Relaxed surfaces of AlCuO2 (R-3m)

Miller indices refer to the conventional cell with roughly a = 2.9 Å, c = 17.0 Å. A slab's termination, or an adsorbate's site, needn't be the most stable one. Unless it was free, the lattice is the bulk crystal's, which may come from another functional.

A (01-12) slab (7 Al, 7 Cu and 14 O atoms), relaxed in r2SCAN:
28
Lattice="2.8449 0 0 0 5.8815 0 0 0 29.3739" pbc="T T F"
O 0 0.504 7.107
Cu 0 2.29 7.604
Al 1.422 5.42 7.678
O 0 4.119 8.021
O 1.422 5.67 9.501
Al 0 4.5 9.948
Cu 1.422 1.58 9.984
O 1.422 3.365 10.46
O 0 4.968 11.806
Cu 0 0.876 12.322
Al 1.422 3.825 12.324
O 0 2.666 12.837
O 1.422 4.283 14.17
Cu 1.422 0.189 14.687
Al 0 3.129 14.687
O 1.422 1.976 15.204
O 0 3.593 16.537
Al 1.422 2.434 17.05
Cu 0 5.382 17.051
O 0 1.291 17.568
O 1.422 2.893 18.913
Al 0 1.759 19.426
Cu 1.422 4.678 19.39
O 1.422 0.589 19.873
O 0 2.14 21.353
Al 1.422 0.839 21.696
Cu 0 3.969 21.769
O 0 5.755 22.267
